Relaxed structures: amorphous Co57Zr17Ta14Mo12

A learned potential made each cell by melting and quenching, and DFT then relaxed it at 0 K.

A cell of the glass, with its volume free (Co56Mo12Ta14Zr17), relaxed in r2SCAN:
99
Lattice="11.2179 0 0 0 11.2179 0 0 0 11.2179" pbc="T T T"
Zr 6.415 9.973 0.111
Co 8.521 8.373 0.418
Co 5.719 7.256 0.616
Co 3.071 2.158 0.686
Co 0.667 2.611 0.7
Zr 4.868 4.67 0.726
Co 7.518 3.336 0.753
Mo 1.846 8.789 0.827
Co 3.242 6.747 0.865
Ta 7.855 5.819 0.987
Co 0.827 6.219 1.021
Co 9.679 1.782 1.202
Co 4.159 9.246 1.217
Co 7.284 0.988 1.428
Co 10.836 10.077 1.435
Ta 10.17 4.461 1.543
Co 2.465 11.093 1.65
Co 4.719 0.461 1.72
Ta 1.928 4.374 2.069
Co 5.633 2.787 2.329
Zr 10.27 7.627 2.304
Zr 8.614 10.492 2.637
Mo 7.258 7.863 2.669
Co 5.978 9.936 2.717
Co 6.347 5.174 2.798
Ta 4.761 7.365 3
Zr 0.56 0.63 3.121
Mo 8.154 3.055 3.083
Co 11.126 3.074 3.341
Co 1.089 9.358 3.266
Zr 3.414 2.118 3.497
Co 3.986 4.917 3.499
Zr 1.979 7.061 3.593
Co 11.139 5.488 3.738
Ta 6.297 0.892 3.882
Zr 3.527 10.154 3.901
Ta 8.431 5.696 4.053
Co 9.438 1.314 4.154
Co 10.348 10.024 4.483
Co 1.922 4.232 4.561
Co 8.657 8.231 4.669
Co 10.964 7.787 4.86
Zr 5.84 3.729 5.003
Co 6.025 6.404 5.061
Zr 6.297 9.133 5.178
Co 1.012 2.281 5.265
Mo 9.734 3.672 5.326
Co 3.836 7.977 5.391
Co 8.355 10.917 5.451
Co 4.737 1.206 5.704
Co 3.664 5.534 5.777
Co 2.491 0.702 5.885
Co 7.768 2.015 5.874
Co 9.769 6.262 6.041
Zr 1.247 9.469 6.044
Zr 1.056 5.772 6.537
Co 6.386 0.044 6.735
Zr 10.351 0.999 6.672
Ta 3.339 3.128 6.771
Mo 9.459 9.212 6.825
Co 7.747 7.448 6.872
Zr 7.598 4.896 7.17
Mo 5.15 7.15 7.333
Zr 4.013 9.955 7.285
Co 0.9 3.011 7.473
Co 10.273 4.178 7.731
Co 5.11 4.686 7.746
Co 2.777 7.462 7.789
Co 0.291 8.145 7.941
Ta 6.17 2.274 8.001
Co 8.625 2.605 7.957
Co 3.92 1.199 8.127
Co 8.341 0.109 8.212
Mo 1.59 0.403 8.165
Mo 6.666 9.274 8.195
Co 2.603 4.87 8.389
Zr 9.848 6.518 8.573
Co 10.755 10.386 8.673
Co 5.734 0.005 9.213
Co 8.82 8.857 9.251
Co 1.873 9.41 9.256
Co 10.488 1.82 9.465
Mo 2.02 2.425 9.558
Co 4.226 3.387 9.575
Zr 6.926 6.792 9.638
Co 4.26 5.945 9.68
Co 6.457 4.137 9.808
Ta 1.615 6.747 9.898
Mo 8.864 4.069 10.025
Mo 0.174 4.338 10.047
Ta 4.168 8.33 9.985
Co 7.91 1.733 10.111
Ta 3.529 11.125 10.397
Mo 10.967 8.678 10.581
Ta 9.183 10.952 10.721
Ta 0.771 0.254 10.939
Co 2.488 4.51 10.892
Ta 5.588 1.848 11.02
Co 9.934 6.421 11.022

A cell of the glass, with its volume free (Co58Mo12Ta14Zr17), relaxed in r2SCAN:
101
Lattice="11.2852 0 0 0 11.2852 0 0 0 11.2852" pbc="T T T"
Co 9.884 4.949 0.07
Co 9.841 7.357 0.077
Mo 1.087 6.196 0.196
Mo 2.552 8.768 0.217
Co 0.698 10.605 0.275
Mo 10.104 1.087 0.428
Ta 5.413 7.368 0.382
Ta 6.078 3.135 0.787
Co 7.854 10.67 0.836
Co 8.753 3.145 0.954
Co 2.914 11.216 1.014
Ta 0.364 3.47 1.199
Co 3.317 6.641 1.294
Co 0.127 8.497 1.286
Mo 5.456 0.442 1.575
Zr 7.785 5.755 1.635
Mo 3.268 2.413 1.869
Co 0.942 0.922 2.032
Co 7.856 1.359 2.14
Co 2.167 4.823 2.21
Mo 4.746 4.796 2.226
Co 10.944 6.142 2.188
Co 9.212 7.895 2.271
Ta 6.992 8.921 2.256
Zr 4.086 9.354 2.527
Co 1.439 9.996 2.642
Zr 9.982 10.49 2.595
Co 10.051 2.005 2.896
Co 9.805 4.261 2.912
Mo 1.79 7.451 2.93
Co 5.135 7.155 3.094
Co 7.569 3.596 3.291
Co 1.213 2.715 3.459
Co 6.628 10.994 3.525
Ta 5.598 2.154 3.691
Co 7.294 7.084 3.849
Co 10.925 8.21 3.867
Zr 3.004 0.66 4.082
Co 3.324 3.603 4.149
Co 3.411 6.035 4.192
Ta 0.916 5.016 4.252
Co 0.166 0.835 4.429
Ta 9.438 6.185 4.529
Co 8.702 8.81 4.55
Zr 5.902 5.129 4.847
Co 3.445 8.545 4.837
Zr 8.424 1.107 4.858
Co 10.492 3.053 5.115
Zr 6.071 9.002 5.222
Zr 1.209 9.706 5.315
Co 10.12 10.332 5.425
Co 8.533 4.162 5.527
Co 1.595 6.987 5.638
Co 1.523 2.633 5.82
Co 6.739 2.775 5.846
Co 5.769 0.374 5.869
Co 2.737 4.654 6.25
Co 11.05 5.249 6.26
Co 7.643 6.989 6.383
Zr 4.282 2.45 6.463
Ta 3.812 10.279 6.641
Zr 4.024 7.035 6.765
Zr 10.601 7.83 6.801
Ta 10.737 1.099 6.93
Co 1.924 0.501 7.05
Zr 8.409 10.011 7.247
Co 8.789 2.735 7.384
Co 0.018 3.425 7.601
Co 1.914 8.663 7.659
Zr 6.387 4.546 7.837
Mo 6.843 1.393 7.892
Zr 9.106 5.38 7.873
Co 5.882 10.17 8.013
Co 11.132 10.129 8.1
Zr 1.484 5.812 8.204
Co 4.013 4.851 8.411
Co 4.394 0.63 8.471
Zr 2.298 2.575 8.705
Zr 6.515 7.706 8.735
Co 9.116 0.642 8.879
Co 3.991 8.979 8.937
Co 9.171 8.071 9.021
Co 0.247 0.867 9.355
Co 5.283 2.861 9.387
Co 10.664 6.177 9.542
Ta 2.307 10.749 9.494
Ta 10.02 2.877 9.73
Co 7.434 10.123 9.665
Mo 0.713 8.281 9.754
Mo 3.509 6.83 9.874
Co 7.696 3.821 10.059
Co 0.804 4.167 10.122
Co 7.972 6.107 10.275
Co 5.7 5.176 10.436
Ta 9.792 10.016 10.459
Ta 7.326 1.175 10.591
Mo 4.148 1.377 10.796
Mo 5.133 10.021 10.867
Co 1.558 1.721 11.12
Ta 3.303 4.239 11.132
Co 7.731 8.35 11.226

A cell of the glass, with its volume free (Co56Mo12Ta14Zr17), relaxed in r2SCAN:
99
Lattice="11.235 0 0 0 11.235 0 0 0 11.235" pbc="T T T"
Ta 4.246 0.14 0.077
Co 9.229 8.005 0.118
Co 1.901 0.8 0.644
Co 9.727 5.767 0.599
Co 5.738 2.138 0.66
Zr 8.484 1.293 0.983
Zr 7.398 4.278 1.076
Co 10.265 3.683 1.417
Mo 2.546 9.671 1.438
Ta 5.208 9.037 1.468
Co 11.038 1.638 1.626
Ta 1.897 3.406 1.71
Co 4.492 4.276 1.726
Mo 7.563 7.097 1.701
Co 11.08 10.231 1.702
Ta 2.735 6.481 1.922
Co 6.099 0.228 2.125
Co 3.826 1.769 2.089
Zr 8.25 9.668 2.234
Co 5.153 6.712 2.403
Mo 10.18 7.467 2.39
Co 0.403 5.6 2.528
Co 1.138 8.245 2.722
Co 9.17 5.149 2.975
Mo 1.64 0.961 3.061
Co 8.706 2.44 3.198
Ta 5.815 2.723 3.276
Co 6.705 5.381 3.443
Co 3.543 8.415 3.516
Ta 10.206 0.317 3.694
Zr 4.299 11.17 3.855
Zr 11.022 3.305 4.052
Co 10.531 9.056 4.12
Mo 7.293 0.633 4.284
Zr 6.013 8.58 4.316
Co 1.702 5.232 4.415
Mo 1.552 10.183 4.392
Ta 4.357 5.785 4.483
Zr 3.064 3.095 4.634
Ta 8.544 7.169 4.568
Co 8.47 9.852 4.933
Co 10.544 5.831 4.973
Zr 8.035 3.91 5.085
Zr 1.637 7.672 5.274
Co 0.94 1.3 5.584
Co 5.201 1.911 5.599
Co 6.617 6.185 5.813
Co 3.695 9.565 5.953
Mo 9.372 1.361 6.058
Co 10.648 10.572 6.104
Co 4.597 7.447 6.306
Co 1.135 3.549 6.383
Mo 5.849 10.621 6.444
Co 10.089 8.24 6.488
Co 2.902 5.552 6.624
Ta 3.221 0.916 6.696
Co 7.381 8.407 6.65
Co 7.107 1.426 6.801
Co 10.059 3.535 6.921
Zr 5.428 4.283 6.958
Mo 0.542 5.937 7.116
Co 8.469 10.398 7.132
Mo 1.517 10.195 7.257
Zr 8.769 5.869 7.443
Co 7.921 3.257 7.871
Ta 0.389 1.642 8.102
Ta 3.03 7.97 8.109
Co 0.402 8.165 8.3
Co 4.128 10.379 8.323
Ta 6.151 7.336 8.395
Zr 2.711 3.654 8.579
Co 10.613 10.361 8.608
Co 0.279 4.235 8.725
Zr 5.306 1.503 8.844
Co 4.23 5.832 8.806
Co 6.542 9.95 8.752
Ta 8.888 8.562 8.883
Zr 8.53 0.752 9.029
Co 2.562 1.04 9.189
Co 6.807 4.791 9.196
Co 1.77 6.154 9.213
Co 10.413 6.444 9.51
Ta 2.051 10.066 9.901
Zr 9.568 3.666 10.023
Co 7.224 2.61 10.175
Co 8.033 6.372 10.223
Co 4.665 9.043 10.225
Co 5.083 3.852 10.307
Co 0.902 2.633 10.603
Mo 11.059 0.365 10.678
Co 2.992 7.488 10.794
Co 6.993 8.621 10.777
Co 9.046 10.215 10.886
Co 3.369 2.547 11.037
Co 3.131 5 10.986
Co 6.709 10.955 10.96
Zr 5.35 6.379 11.14
Mo 0.771 5.097 11.165
Zr 0.472 8.037 11.155

A cell of the glass, with its volume free (Co58Mo12Ta14Zr17), relaxed in r2SCAN:
101
Lattice="11.2724 0 0 0 11.2724 0 0 0 11.2724" pbc="T T T"
Mo 4.412 3.657 0.111
Zr 2.728 10.159 0.159
Co 11.159 10.809 0.27
Co 4.413 0.994 0.534
Ta 1.927 1.88 0.549
Co 5.307 5.991 0.614
Ta 6.864 1.741 0.743
Co 8.967 3.442 0.787
Ta 9.662 5.975 0.84
Co 0.082 3.801 0.878
Zr 2.822 6.822 0.953
Ta 0.165 8.441 1.254
Zr 5.63 10.056 1.451
Co 2.47 4.153 1.617
Co 8.793 8.688 1.557
Co 6.558 3.937 1.707
Mo 7.166 6.892 1.86
Zr 10.395 1.516 1.977
Co 0.675 5.724 2.083
Co 1.229 11.122 2.134
Co 8.008 11.188 2.113
Co 4.5 2.614 2.348
Co 2.925 9.041 2.361
Co 5 7.726 2.601
Mo 3.439 0.443 2.789
Co 8.272 4.912 2.827
Ta 4.614 5.161 2.816
Co 1.482 2.504 3.008
Co 8.154 2.39 3.107
Co 0.933 7.572 3.381
Zr 10.322 10.08 3.362
Ta 6.075 0.952 3.684
Zr 10.549 4.09 3.682
Ta 7.259 9.162 3.694
Zr 9.554 7.092 3.815
Co 4.714 9.812 3.924
Co 2.134 4.847 3.978
Co 6.735 6.364 4.147
Mo 6.399 3.818 4.294
Mo 1.899 9.816 4.44
Co 8.562 0.258 4.479
Zr 3.123 7.223 4.556
Ta 3.658 2.914 4.708
Mo 1.467 0.943 4.833
Co 10.388 1.699 4.806
Co 3.844 0.354 5.323
Co 8.627 5.087 5.343
Co 0.438 5.914 5.261
Co 5.532 7.929 5.281
Co 4.446 5.219 5.354
Co 0.196 8.358 5.488
Co 8.969 9.259 5.478
Co 1.014 3.205 5.658
Co 10.867 10.712 5.756
Zr 8.128 2.461 5.969
Co 5.595 1.661 6.117
Ta 6.616 10.569 6.086
Co 6.536 5.438 6.316
Ta 3.846 9.443 6.319
Co 9.964 6.7 6.593
Ta 7.638 7.586 6.562
Zr 2.381 4.87 6.947
Co 8.923 0.018 6.956
Co 3.074 1.985 6.982
Co 1.85 7.978 7.109
Ta 10.57 4.313 7.241
Mo 10.911 1.537 7.385
Zr 1.63 10.881 7.403
Zr 4.502 6.866 7.533
Mo 10.267 8.982 7.604
Co 4.588 0.167 7.716
Zr 5.608 3.67 7.726
Co 8.244 4.822 7.83
Co 5.672 9.167 7.951
Co 0.473 6.429 8.286
Co 6.968 0.35 8.38
Co 1.401 2.586 8.527
Co 6.744 6.685 8.707
Mo 7.851 9.19 8.793
Co 3.351 9.445 8.921
Zr 8.546 2.439 9.105
Co 3.534 3.463 9.069
Ta 9.364 6.704 9.124
Mo 9.976 11.031 9.243
Mo 3.453 1.112 9.531
Co 2.629 7.157 9.481
Ta 0.775 8.898 9.577
Co 1.16 0.384 9.732
Co 4.329 5.523 9.714
Co 5.795 1.933 9.752
Co 10.107 4.508 9.929
Co 5.457 10.729 10.025
Zr 1.543 4.628 10.156
Co 11.021 2.197 10.347
Zr 5.236 8.09 10.383
Zr 7.174 4.835 10.514
Co 9.799 8.689 10.569
Co 0.326 6.744 10.787
Co 7.698 7.508 10.912
Mo 7.964 10.275 11.048
Co 9.106 1.054 11.183
